Relaxed structures: amorphous La90Al10 oxide

A learned potential made each cell by melting and quenching, and DFT then relaxed it at 0 K.

A cell of the glass, with its volume free (Al4La36O60), relaxed in r2SCAN+rVV10:
100
Lattice="11.8438 0 0 0 11.8438 0 0 0 11.8438" pbc="T T T"
O 2.531 0.248 0.143
O 7.95 0.423 0.277
La 4.07 8.085 0.332
La 4.267 1.92 0.508
La 8.657 2.671 0.459
La 0.207 8.77 0.47
O 11.652 4.536 0.635
La 2.095 5.121 0.567
O 5.966 6.376 0.872
O 6.193 9.492 1.013
La 9.719 11.193 1.032
Al 10.244 5.503 1.056
La 7.954 7.806 1.146
O 10.717 1.492 1.328
O 6.417 2.789 1.457
O 1.8 7.275 1.472
O 3.825 4.162 1.767
O 10.374 6.993 1.986
O 4.754 0.12 2.192
O 9.465 4.327 2.199
O 1.754 2.082 2.303
Al 5.324 10.298 2.306
O 0.245 10.335 2.38
O 3.874 9.339 2.547
La 5.926 4.751 2.562
O 8.957 9.645 2.623
La 2.296 11.53 2.637
La 11.47 2.975 2.905
La 6.571 1.215 3.321
O 8.824 0.799 3.446
O 7.317 7.593 3.534
La 0.698 7.412 3.652
O 0.951 4.95 3.771
O 6.295 10.265 3.778
Al 7.773 9.3 3.867
La 2.932 3.726 3.969
La 8.978 5.742 4.073
La 10.549 10.987 4.186
O 7.425 3.758 4.317
O 4.834 2.495 4.394
O 4.739 5.541 4.503
La 4.752 7.963 4.528
O 11.291 1.433 4.67
O 10.916 6.603 5.125
O 2.49 7.942 5.054
O 2.325 11.668 5.124
O 11.649 9.312 5.243
O 8.677 9.732 5.313
La 8.962 2.038 5.419
O 9.961 4.168 5.639
O 6.818 0.866 5.797
La 4.282 0.962 6.091
O 2.01 3.154 6.115
La 5.994 4.347 6.202
O 7.984 6.064 6.242
La 0.29 4.824 6.325
O 5.732 8.783 6.409
La 9.987 8.155 6.53
La 1.782 9.699 6.462
La 0.62 1.322 6.693
Al 9.004 4.881 7.023
La 7.169 10.701 6.985
O 10.189 0.36 7.112
O 8.013 3.463 7.393
O 4.645 2.769 7.483
O 11.336 3.054 7.88
O 4.956 11.604 7.911
O 11.716 8.748 8.077
O 10.035 5.728 8.159
O 3.078 8.869 8.198
O 1.3 5.435 8.34
O 5.192 5.507 8.301
O 8.802 9.278 8.307
O 1.24 11.491 8.255
La 5.255 7.837 8.453
La 9.301 1.999 8.783
La 3.258 4.189 8.875
La 10.776 10.689 8.921
O 7.812 0.135 8.992
La 5.984 1.753 9.134
La 1.578 7.535 9.33
La 9.292 7.445 9.821
La 3.247 10.885 9.831
La 11.469 4.51 9.905
O 7.027 7.268 10.015
O 7.659 3.163 10.247
O 4.918 9.317 10.328
O 4.74 3.328 10.488
O 10.477 2.478 10.598
O 1.687 3.436 10.618
La 6.358 5.132 10.638
O 3.326 6.271 10.649
O 5.12 0.386 10.746
O 11.569 7.023 10.741
La 6.891 10.586 10.792
O 2.11 9.101 11.086
O 11.375 11.129 11.108
O 9.087 9.236 11.463
La 0.59 1.436 11.614
O 8.989 5.706 11.642

A cell of the glass, with its volume free (Al4La36O60), relaxed in r2SCAN+rVV10:
100
Lattice="11.9514 0 0 0 11.9514 0 0 0 11.9514" pbc="T T T"
O 6.064 0.817 0.012
La 3.202 4.797 0.002
O 2.89 7.559 0.032
La 10.622 0.753 0.23
La 0.594 7.088 0.206
La 6.105 10.288 0.272
Al 7.243 2.073 0.427
O 10.902 8.846 0.356
La 2.346 10.079 0.401
La 6.51 5.687 0.742
O 8.92 5.332 0.798
O 0.481 11.581 0.926
O 7.162 7.891 1.232
O 6.381 3.34 1.297
O 8.686 1.746 1.438
O 3.048 2.87 1.393
O 3.122 0.025 1.568
O 1.458 5.59 1.723
O 4.508 5.465 1.941
O 4.441 9.441 1.88
O 1.357 8.644 2.032
O 6.851 11.031 2.309
O 11.775 3.189 2.5
La 3.347 7.47 2.568
La 9.368 3.867 2.682
La 11.407 9.879 2.658
La 1.342 1.296 2.763
Al 0.605 4.71 2.968
O 10.786 0.289 3.066
La 4.713 3.403 3.065
La 4.656 11.494 3.244
La 7.124 8.839 3.365
La 8.503 0.347 3.477
O 11.005 5.498 3.541
O 7.307 4.667 3.845
O 9.102 10.024 3.846
O 3.486 1.494 3.984
O 0.92 10.755 4.321
O 6.407 1.142 4.542
O 1.529 4.506 4.456
O 5.973 7.137 4.506
O 11.233 8.28 4.632
O 9.371 2.762 4.825
Al 10.567 6.678 4.751
O 5.544 10.063 4.772
Al 7.263 6.056 4.935
O 8.8 6.989 4.92
O 3.01 7.454 4.927
O 0.972 1.732 5.163
La 11.394 0.115 5.53
O 4.544 3.678 5.567
La 7.136 3.087 5.692
La 11.529 3.573 5.797
La 1.331 8.918 5.816
La 3.132 1.941 6.14
La 2.901 5.456 6.143
La 9.492 9.361 6.1
O 8.908 11.831 6.207
O 11.003 5.977 6.325
La 4.864 8.351 6.306
La 6.443 11.528 6.392
O 7.218 5.388 6.597
O 3.175 10.019 6.614
O 7.237 9.186 6.67
O 11.566 10.195 7.171
O 11.243 1.629 7.389
O 1.431 3.879 7.442
O 4.625 0.639 7.558
O 1.791 7.202 7.634
La 9.05 6.115 7.791
O 4.483 6.216 7.816
O 7.21 2.484 7.921
La 9.201 1.098 8.354
O 9.502 8.412 8.433
O 10.323 4.185 8.49
La 0.284 5.82 8.608
O 4.904 9.065 8.708
La 3.2 10.881 8.741
O 7.309 11.509 8.673
La 5.826 4.825 8.972
La 7.22 9.197 8.989
La 0.582 2.295 9.18
La 5.966 1.344 9.502
La 11.293 9.786 9.475
La 3.35 7.453 9.626
O 2.23 0.905 9.719
O 7.849 5.875 9.816
O 10.581 11.916 9.931
O 1.579 9.399 10.009
O 4.565 3.132 10.249
O 1.736 5.621 10.343
O 10.836 6.44 10.464
La 9.572 4.223 10.748
O 7.935 2.436 10.76
O 5.01 5.953 10.816
O 4.199 10.988 10.912
O 11.294 2.649 11.092
O 8.017 9.629 11.057
La 3.63 1.309 11.69
La 9.084 7.685 11.683

A cell of the glass, with its volume free (Al4La36O60), relaxed in r2SCAN+rVV10:
100
Lattice="11.8857 0 0 0 11.8857 0 0 0 11.8857" pbc="T T T"
O 11.393 6.075 0.109
O 8.791 6.85 0.246
O 2.523 0.946 0.432
O 8.903 3.087 0.491
O 10.544 8.907 0.473
O 4.321 4.566 0.581
O 4.337 10.488 0.585
O 1.324 9.811 0.684
O 2.181 6.911 0.765
O 0.82 3.488 0.933
Al 8.914 8.517 0.853
La 6.567 3.499 1.126
La 9.924 4.964 1.517
La 9.887 1.17 1.733
La 3.08 2.882 1.692
O 5.763 7.726 1.683
La 0.375 7.949 1.948
La 6.217 10.182 1.989
La 2.34 11.151 2.239
La 3.828 6.544 2.323
O 8.199 11.637 2.291
O 8.512 8.583 2.53
O 5.219 2.305 2.566
O 7.793 4.911 2.742
O 2.576 8.58 3.004
O 11.201 11.673 3.094
O 10.397 3.088 3.243
O 11.449 5.947 3.221
O 4.304 11.101 3.383
O 3.001 4.643 3.531
O 2.194 1.587 3.585
La 0.722 4.05 3.805
La 7.086 7.185 3.943
La 9.436 10.185 3.926
O 11.458 8.861 4.037
O 6.396 9.567 4.236
La 4.649 1.183 4.491
O 4.704 7.012 4.493
La 8.399 3.575 4.649
La 0.282 0.809 4.882
La 3.796 9.185 4.891
O 1.768 10.68 5.18
O 8.91 8.045 5.282
La 10.843 6.86 5.399
Al 0.426 9.559 5.432
O 6.73 5.255 5.54
La 4.424 4.957 5.617
O 7.099 1.803 5.657
Al 6.543 10.346 5.792
O 8.145 11.101 5.95
O 10.005 1.557 5.969
O 0.85 4.306 6.074
O 9.477 4.88 6.133
O 11.08 10.561 6.242
O 4.199 2.66 6.299
O 0.863 8.066 6.258
O 5.177 11.365 6.263
Al 8.437 0.912 6.378
O 6.639 8.933 6.818
O 1.087 1.171 7.029
O 3.461 8.893 7.275
La 8.938 9.113 7.489
La 7.755 5.799 7.633
La 2.388 2.978 7.741
O 10.142 7.182 7.722
La 5.874 1.469 7.825
La 11.048 4.212 7.762
O 3.523 5.256 7.769
La 2.507 11.171 7.832
La 10.863 0.438 8.117
La 1.956 7.177 8.069
O 8.352 1.082 8.183
O 6.452 3.761 8.485
O 3.732 1.13 8.664
La 5.359 9.029 8.671
O 9.281 4.969 9.223
O 0.41 5.572 9.153
O 7.529 7.648 9.164
O 11.02 2.476 9.27
O 9.794 10.377 9.3
O 6.263 11.105 9.363
O 0.863 11.809 9.485
O 3.555 10.314 9.726
La 4.684 4.626 9.912
O 1.084 8.304 9.944
La 8.321 3.064 10.059
O 2.515 3.364 10.115
La 10.378 6.933 10.107
O 4.46 7.084 10.136
La 8.085 11.391 10.596
La 4.388 0.302 10.867
La 11.709 10.204 10.856
O 6.521 1.612 11.034
La 0.676 1.816 11.011
O 6.776 4.786 11.051
La 1.455 5.238 11.289
La 6.638 7.096 11.397
La 3.067 8.762 11.409
O 10.572 0.434 11.51
O 7.658 9.446 11.868

A cell of the glass, with its volume free (Al4La36O60), relaxed in r2SCAN+rVV10:
100
Lattice="11.8944 0 0 0 11.8944 0 0 0 11.8944" pbc="T T T"
O 4.338 7.078 0.055
La 10.058 1.287 0.227
O 7.646 6.363 0.152
O 4.958 0.636 0.328
La 3.88 9.887 0.323
O 1.903 8.702 0.392
O 6.27 9.358 0.445
O 2.123 11.646 0.518
O 4.804 3.915 0.614
La 9.844 7.021 0.735
O 8.381 11.721 0.996
La 0.39 4.049 1.232
O 1.78 5.901 1.214
O 11.17 11.607 1.502
La 3.601 2.072 1.708
O 11.318 8.596 1.762
O 7.898 3.296 1.998
La 4.105 5.784 1.992
O 10.271 5.157 2.239
La 6.603 0.517 2.291
O 10.712 2.381 2.435
La 9.596 10.166 2.461
La 6.515 8.394 2.601
Al 9.496 3.604 2.715
O 1.699 2.825 2.759
O 8.768 7.878 2.757
La 1.472 8.018 2.75
O 4.023 8.859 2.777
La 0.424 0.771 3.267
O 4.369 0.423 3.426
O 7.386 10.529 3.467
O 4.536 3.464 3.631
O 5.81 6.31 3.607
O 1.359 10.446 3.831
O 2.729 6.293 3.904
La 6.765 4.125 4.19
O 7.073 1.576 4.266
La 9.989 6.368 4.303
O 10.422 11.453 4.298
O 9.154 3.98 4.432
La 3.562 10.407 4.576
La 2.31 3.949 4.736
O 11.716 7.845 4.798
O 0.134 4.872 5.111
O 0.828 1.963 5.408
La 5.059 1.56 5.534
La 4.38 7.195 5.516
La 8.356 11.838 5.499
La 11.715 10.001 5.599
O 8.314 6.649 5.785
O 5.487 9.267 5.97
La 10.82 3.11 6.107
O 2.342 8.69 6.241
La 0.936 6.575 6.522
O 3.45 2.871 6.6
O 2.979 5.606 6.58
O 3.622 11.779 6.565
O 6.431 3.474 6.703
O 6.521 0.26 6.943
O 9.552 10.021 6.883
La 7.604 8.513 6.953
O 9.268 1.379 7.075
O 5.773 6.462 7.3
O 0.733 11.307 7.297
La 1.959 1.392 7.529
La 8.013 5.232 7.65
O 10.573 5.228 7.638
La 4.518 4.555 7.91
La 5.076 10.595 8.075
O 11.791 2.371 8.206
La 1.926 9.555 8.442
La 10.726 0.053 8.594
La 7.389 1.755 8.569
O 1.009 7.466 8.703
O 8.365 7.141 8.816
O 6.776 9.335 9.027
La 10.543 7.844 9.301
O 8.601 3.701 9.401
O 11.728 9.852 9.475
La 10.966 4.084 9.615
O 5.956 0.084 9.732
O 3.012 0.69 9.907
O 3.772 9.273 9.852
O 8.921 0.559 10.048
O 5.106 2.642 9.969
O 3.221 4.865 9.993
O 5.976 5.09 10.087
Al 4.692 1.022 10.511
La 6.146 7.4 10.459
O 0.046 0.592 10.664
Al 4.606 4.15 10.793
O 11.391 6.246 10.852
La 2.129 6.752 10.903
La 7.716 10.548 10.869
Al 1.717 0.951 11.167
O 9.635 9.044 11.276
La 7.65 4.182 11.639
O 10.149 3.599 11.752
La 0.157 10.131 11.847
O 1.775 2.553 11.876

A cell of the glass, with its volume free (Al4La36O60), relaxed in r2SCAN+rVV10:
100
Lattice="12.0352 0 0 0 12.0352 0 0 0 12.0352" pbc="T T T"
La 8.719 7.683 0.124
O 1.509 8.219 0.147
O 4.439 8.643 0.051
O 4.196 5.775 0.381
O 10.842 7.016 0.555
La 9.226 11.729 0.564
La 8.703 3.713 0.723
La 6.082 9.992 0.909
La 0.527 1.613 1.12
O 8.101 1.523 1.218
O 7.833 5.968 1.38
O 1.674 3.649 1.501
O 10.796 3.17 1.727
O 8.517 9.552 1.687
O 5.466 11.947 1.817
O 5.086 2.834 1.873
La 3.236 7.518 1.862
O 11.009 0.153 1.981
La 5.78 5.037 2.21
La 11.965 8.281 2.237
O 2.024 0.827 2.699
O 4.932 9.049 2.811
O 1.81 9.73 2.774
O 7.72 3.649 2.96
O 1.39 6.706 2.993
La 0.003 4.817 3.114
La 3.157 2.911 3.241
La 3.637 11.187 3.228
O 3.862 5.398 3.314
La 6.625 1.415 3.364
Al 9.008 9.97 3.379
La 9.867 1.822 3.558
O 8.573 11.666 3.589
O 10.74 9.727 3.702
O 10.731 6.826 3.804
La 8.727 5.691 3.892
La 0.415 11.296 4.177
O 4.508 1.357 4.387
O 6.502 6.451 4.362
O 1.494 3.907 4.592
O 10.193 3.963 4.628
O 8.301 9.033 4.696
O 11.646 1.256 4.914
La 5.976 8.714 4.878
O 6.014 10.996 5.17
O 8.1 1.732 5.334
La 2.81 5.924 5.329
O 2.673 11.1 5.418
La 10.761 8.294 5.82
Al 6.485 5.892 6.065
La 8.197 11.501 6.138
O 5.006 5.011 6.226
O 8.134 5.363 6.224
O 0.962 7.334 6.34
La 1.051 2.367 6.432
O 3.873 7.907 6.385
O 11.98 10.193 6.406
La 4.519 0.206 6.472
La 9.095 3.311 6.694
La 2.094 9.463 7.081
O 2.254 4.491 7.187
O 6.365 7.337 7.196
O 3.206 1.848 7.514
O 9.228 9.762 7.482
O 11.386 3.487 7.593
O 9.473 0.855 7.838
Al 4.685 7.339 7.847
La 0.35 5.602 7.866
O 10.498 7.013 7.906
O 6.574 11.978 7.976
La 4.495 3.769 8.08
O 3.601 11.019 8.339
O 0.508 0.786 8.463
O 7.07 3.403 8.455
La 8.52 7.8 8.612
La 10.988 10.908 8.617
O 4.439 5.926 8.908
O 4.375 8.481 9.18
O 0.914 9.461 9.33
La 7.981 1.244 9.445
La 5.71 10.507 9.523
La 2.627 0.88 9.552
La 11.283 2.359 9.675
Al 7.653 4.242 9.904
O 0.831 5.398 10.142
O 7.732 5.987 10.14
O 9.234 3.439 10.173
O 9.934 8.717 10.338
O 3.927 2.728 10.351
O 10.172 0.407 10.6
La 11.913 7.546 10.616
La 5.454 6.836 10.787
O 6.951 8.751 10.777
La 2.778 9.571 10.782
O 1.164 2.223 10.991
O 4.075 11.581 11.102
O 7.001 11.833 11.104
O 6.799 3.481 11.281
La 2.455 4.303 11.43
La 5.465 1.576 11.991

A cell of the glass, with its volume free (Al4La36O60), relaxed in r2SCAN+rVV10:
100
Lattice="11.8336 0 0 0 11.8336 0 0 0 11.8336" pbc="T T T"
Al 0.898 1.339 0.304
O 1.93 8.893 0.28
O 10.616 5.374 0.394
O 1.913 11.767 0.504
La 6.997 9.667 0.567
O 11.145 0.694 0.699
La 6.115 1.585 0.775
O 7.957 0.08 0.908
La 0.484 6.898 0.972
O 7.688 7.337 0.972
La 8.597 4.34 1.133
O 4.875 11.109 1.212
La 0.159 10.256 1.317
O 6.192 4.286 1.389
O 1.543 2.491 1.457
La 3.43 4.128 1.689
O 4.306 6.384 1.691
La 3.704 8.582 1.766
O 1.3 5.136 2.396
La 3.028 0.646 2.501
O 4.664 2.2 2.606
O 9.581 2.821 2.593
O 11.198 8.183 2.688
O 7.841 9.763 2.797
La 8.9 7.707 2.982
O 2.158 10.245 2.955
La 9.044 0.088 3.093
La 11.832 3.214 3.178
O 8.32 5.362 3.22
La 5.827 5.745 3.481
O 11.202 11.022 3.53
Al 1.831 5.7 3.985
O 4.371 8.845 4.047
O 3.435 4.956 4.136
O 1.835 7.431 4.111
O 1.732 2.072 4.248
O 7.601 1.536 4.351
Al 3.204 10.124 4.359
O 4.043 11.645 4.611
O 7.109 7.394 4.733
La 8.599 3.699 4.778
La 0.054 8.818 4.777
La 5.465 1.784 5.049
O 6.227 4.1 5.021
O 0.71 4.89 5.137
O 10.56 2.057 5.172
La 6.48 9.796 5.193
La 0.507 0.396 5.287
O 8.582 10.769 5.388
O 9.887 7.583 5.531
O 2.094 10.03 5.727
Al 8.231 7.178 6.109
La 3.139 7.69 6.234
La 2.391 3.567 6.291
La 8.851 0.837 6.485
O 6.043 0.166 6.602
O 8.366 5.522 6.721
O 4.814 9.246 6.779
O 3.74 5.546 7.001
O 0.923 7.668 6.957
O 10.96 11.449 6.986
O 1.905 1.284 7.126
La 11.141 6.158 7.15
O 7.593 8.411 7.196
O 7.517 2.751 7.328
La 5.929 4.752 7.281
La 3.582 11.187 7.328
O 4.564 2.744 7.638
La 9.379 9.808 8.105
O 1.597 4.189 8.503
O 8.376 0.068 8.732
O 10.569 7.964 8.701
La 0.29 0.655 8.798
La 6.285 1.023 8.816
O 3.156 8.266 8.841
La 5.817 8.61 8.881
O 10.359 5.235 9.118
La 8.615 3.754 9.176
O 5.518 6.204 9.19
O 5.098 10.853 9.194
O 2.081 11.03 9.198
La 3.037 6.079 9.311
La 0.77 8.832 9.629
O 10.387 2.377 9.727
La 3.275 2.664 9.697
O 10.969 10.759 9.807
O 7.92 9.068 10.194
La 0.07 4.234 10.411
O 1.02 6.48 10.477
O 1.214 2.057 10.582
O 7.559 2.174 10.743
La 9.4 7.181 10.655
O 4.656 1.27 10.837
O 7.913 5.247 10.798
La 9.38 0.533 10.891
La 3.622 10.705 10.998
O 3.655 4.463 11.125
O 5.089 8.542 11.509
La 5.846 6.081 11.58
O 10.973 8.514 11.744
